Relaxed structures: Ba3Be on amorphous HfSiO4

The learned potential PET-MAD made the oxide and the electrode by melting and quenching. DFT then relaxed the atoms toward forces of 0.1 eV/Å.

A periodic stack of oxide and electrode (Ba19Be6Hf19O76Si19), relaxed in r2SCAN:
139
Lattice="10.5 0 0 0 10.5 0 0 0 26.1852" pbc="T T T"
O 8.239 3.414 0.066
Si 4.727 5.329 0.08
Si 2.224 6.988 0.052
O 9.74 0.595 0.302
O 9.301 8.275 0.302
O 6.816 0.95 0.516
O 4.458 10.291 0.533
Hf 6.278 3.025 0.613
O 5.715 6.407 0.743
O 2.239 8.417 0.964
O 6.551 8.839 0.968
Hf 2.571 0.047 1.234
O 4.432 4.187 1.242
Si 5.938 10.318 1.267
O 9.262 6.03 1.408
O 2.466 6.046 1.648
O 0.727 3.81 1.774
Si 5.992 7.545 1.824
Si 9.688 0.644 1.889
Hf 9.377 4.067 2.243
Hf 2.633 3.763 2.282
O 0.669 0.173 2.441
O 2.697 1.724 2.368
O 8.696 9.98 2.432
O 6.981 3.886 2.532
Hf 8.95 8 2.475
O 9.216 2.034 2.574
O 4.677 7.946 2.659
O 5.811 0.065 2.848
O 7.221 7.204 2.799
Hf 2.588 7.541 2.902
O 2.947 9.624 3.179
O 0.491 7.705 3.318
O 4.729 3.045 3.811
Si 6.033 4.028 3.873
O 2.253 4.285 4.112
O 9.63 4.823 4.095
O 5.505 5.538 4.22
Hf 1.722 0.463 4.25
Hf 4.835 9.673 4.328
O 8.931 8.451 4.56
O 3.227 7.003 4.72
Si 10.473 8.127 4.845
Ba 8.3 0.745 4.878
O 1.031 2.122 5.028
O 3.471 0.544 5.207
O 6.747 3.346 5.207
Si 4.74 6.581 5.24
O 5.517 8.043 5.294
O 0.858 9.411 5.321
O 5.921 0.398 5.488
Si 1.838 3.485 5.463
Si 9.997 5.231 5.624
Hf 4.827 2.133 5.691
O 0.074 6.799 5.789
O 3.145 3.139 6.338
O 0.77 4.417 6.283
O 8.759 5.027 6.647
O 4.657 6.088 6.755
Hf 7.437 3.505 7.262
Ba 2.479 7.823 7.409
O 5.69 2.518 7.461
Ba 7.135 7.273 7.498
Ba 4.298 4.521 8.793
Ba 10.234 0.461 9.158
Ba 10.295 4.978 9.221
Ba 5.471 0.425 9.258
Be 2.69 8.919 10.173
Be 4.581 7.847 10.311
Be 0.679 8.049 10.312
Be 8.939 8.136 10.473
Be 2.535 6.965 10.616
Be 6.75 8.151 10.673
Ba 7.239 5.033 11.693
Ba 2.531 0.598 12.059
Ba 2.44 4.451 12.542
Ba 7.756 0.409 12.588
Ba 10.433 7.805 13.236
Ba 4.557 7.911 13.422
Ba 1.203 1.471 15.781
Ba 1.386 5.951 16.788
Ba 5.199 4.858 17.599
Ba 4.411 10.015 17.867
Si 2.829 2.592 18.295
O 4.265 3.015 19.224
Ba 9.563 3.16 19.206
O 1.704 2.043 19.451
Si 3.251 6.776 19.529
O 3.517 8.412 19.853
O 4.646 0.484 20.393
O 4.54 6.098 20.42
O 1.802 6.436 20.404
O 7.128 2.651 20.678
Hf 5.093 2.382 20.94
Ba 10.247 8.878 21.009
O 0.981 4.007 21.232
O 9.881 1.758 21.308
Hf 1.479 2.024 21.425
Hf 3.934 9.507 21.474
Si 1.072 5.552 21.575
O 10.035 6.121 21.736
O 1.907 10.469 21.655
O 7.988 10.35 21.81
Si 5.132 5.759 21.904
O 5.775 8.847 21.946
O 3.361 2.318 22.133
O 4.945 4.177 22.139
O 6.725 5.935 22.059
Hf 8.089 1.832 22.213
O 2.304 8.279 22.386
Si 7.195 9.165 22.602
O 8.275 7.958 22.689
O 6.021 1.737 23.002
O 1.823 5.785 23.014
Hf 8.454 5.934 22.954
O 4.3 6.642 23.025
Si 2.763 7.059 23.368
O 1.118 1.483 23.477
O 8.584 3.772 23.479
O 3.859 9.986 23.615
Hf 1.808 9.991 23.67
Hf 4.34 3.08 23.892
O 10.37 9.482 23.979
O 7.044 9.716 24.172
O 8.604 1.437 24.317
Hf 5.237 0.514 24.598
O 2.374 7.902 24.739
Si 1.413 2.226 24.881
Si 8.995 2.949 24.862
O 2.589 3.287 24.854
O 8.815 6.189 24.882
Hf 8.902 9.959 25.125
O 5.628 4.459 25.236
O 0.058 3.017 25.27
O 3.439 6.016 25.608
O 1.873 0.798 25.679
O 4.879 2.148 25.699
O 0.727 6.439 25.923
Si 9.662 6.689 26.133

A periodic stack of oxide and electrode (Ba19Be6Hf19O76Si19), relaxed in r2SCAN:
139
Lattice="10.5 0 0 0 10.5 0 0 0 26.4248" pbc="T T T"
O 1.605 2.791 0.043
Hf 1.328 9.099 0.041
Si 8.527 8.806 0.251
O 5.095 7.771 0.356
O 3.276 10.215 0.409
O 8.232 10.402 0.502
Hf 7.12 4.155 0.753
O 4.111 1.945 0.911
Hf 0.069 4.242 0.991
O 0.772 0.021 1.233
O 2.345 7.802 1.317
Hf 2.054 1.476 1.537
O 6.922 2.174 1.533
Si 7.298 0.588 1.631
O 8.348 7.877 1.565
O 8.696 4.885 1.79
O 5.637 4.58 1.944
Hf 4.497 8.918 1.856
O 5.99 10.216 1.983
O 0.25 2.644 2.261
O 0.408 6.071 2.274
Si 1.742 6.991 2.611
Hf 4.883 2.719 2.808
O 8.346 0.471 2.958
Hf 8.803 6.569 3.018
O 3.146 9.989 2.987
O 2.821 2.514 3.076
O 2.926 6.156 3.3
O 5.096 7.878 3.414
O 1.156 8.259 3.579
Hf 4.862 5.517 3.677
O 7.006 6.225 3.808
Hf 10.033 1.854 4.006
Si 2.017 9.604 4.052
O 1.242 0.558 4.186
O 8.484 8.433 4.209
Si 8.217 10.039 4.299
O 8.419 2.931 4.37
O 4.647 1.53 4.499
O 5.888 3.813 4.491
O 9.53 5.88 4.924
O 6.706 9.989 4.863
Hf 6.404 7.84 5.017
Hf 2.702 2.152 5.104
O 9.293 0.271 5.249
O 0.638 2.892 5.275
Si 7.179 3.299 5.303
O 2.466 9.251 5.574
O 2.943 4.031 5.668
O 4.916 6.395 5.678
Hf 1.091 4.8 6.087
Hf 5.344 0.51 6.159
O 6.724 2.078 6.292
Si 8.649 5.753 6.319
O 7.641 4.445 6.401
Hf 3.502 7.662 6.406
Ba 10.358 8.496 6.409
O 1.798 6.62 6.478
O 5.166 8.94 6.462
O 7.723 7.088 6.553
O 3.581 1.342 6.785
O 9.873 5.524 7.359
Ba 4.728 4.172 7.489
Ba 8.53 1.949 8.297
Ba 6.282 8.266 8.976
Ba 2.607 0.72 9.075
Ba 1.163 6.064 9.4
Ba 9.679 9.84 12.089
Ba 5.974 2.329 12.451
Ba 1.165 2.937 12.805
Ba 3.542 9.138 13.503
Ba 8.13 6.722 14.03
Be 7.158 10.051 14.328
Be 0.729 0.015 14.874
Be 9.103 9.61 15.27
Be 0.446 8.52 15.403
Ba 8.836 2.237 15.893
Ba 3.274 1.491 16.323
Ba 2.825 6.048 16.464
Be 1.831 9.177 16.896
Be 10.444 10.156 16.902
Ba 6.536 9.636 17.404
Ba 9.603 7.5 18.239
O 2.928 5.342 19.091
O 0.25 5.112 19.536
Ba 5.54 4.668 19.571
Ba 3.595 8.468 19.891
O 6.369 0.32 20.035
Ba 0.801 1.139 19.971
Si 1.796 5.151 20.19
O 8.225 5.739 20.245
O 8.344 8.975 20.176
O 9.209 3.196 20.596
Si 9.507 4.801 20.573
Si 7.573 10.194 20.919
Hf 5.042 1.477 21.058
O 1.824 3.784 21.109
O 1.833 6.479 21.141
Hf 7.324 7.419 21.15
O 3.555 0.243 21.183
O 6.712 2.911 21.308
O 8.558 0.889 21.443
Si 8.199 2.482 21.713
O 5.436 6.855 21.654
O 10.076 5.108 22.031
O 6.873 9.327 22.144
O 2.274 8.674 22.275
O 3.873 2.903 22.397
O 1.614 1.53 22.504
Si 2.232 3.015 22.513
Si 1.976 7.14 22.642
O 8.627 7.198 22.622
Si 4.918 6.37 23.137
O 5.846 1.28 23.159
O 8.679 2.851 23.235
Si 9.709 6.165 23.201
Hf 2.816 10.42 23.214
O 5.473 4.886 23.309
O 3.3 6.448 23.291
O 0.648 6.863 23.538
O 1.741 3.789 23.854
Hf 5.989 9.976 23.956
Hf 5.081 3.1 24.091
O 5.588 7.412 24.22
O 8.982 5.253 24.324
Si 8.493 3.723 24.604
O 3.599 1.451 24.721
O 1.798 9.668 24.68
O 6.935 3.409 25.098
Si 2.212 3.962 25.43
O 3.826 4.019 25.369
O 7.354 8.43 25.554
O 5.683 0.325 25.748
Si 6.207 7.254 25.763
Si 4.209 0.846 26.111
O 9.219 3.47 26.055
O 1.336 5.15 26.127
O 6.813 5.841 26.142
O 9.98 8.531 26.07
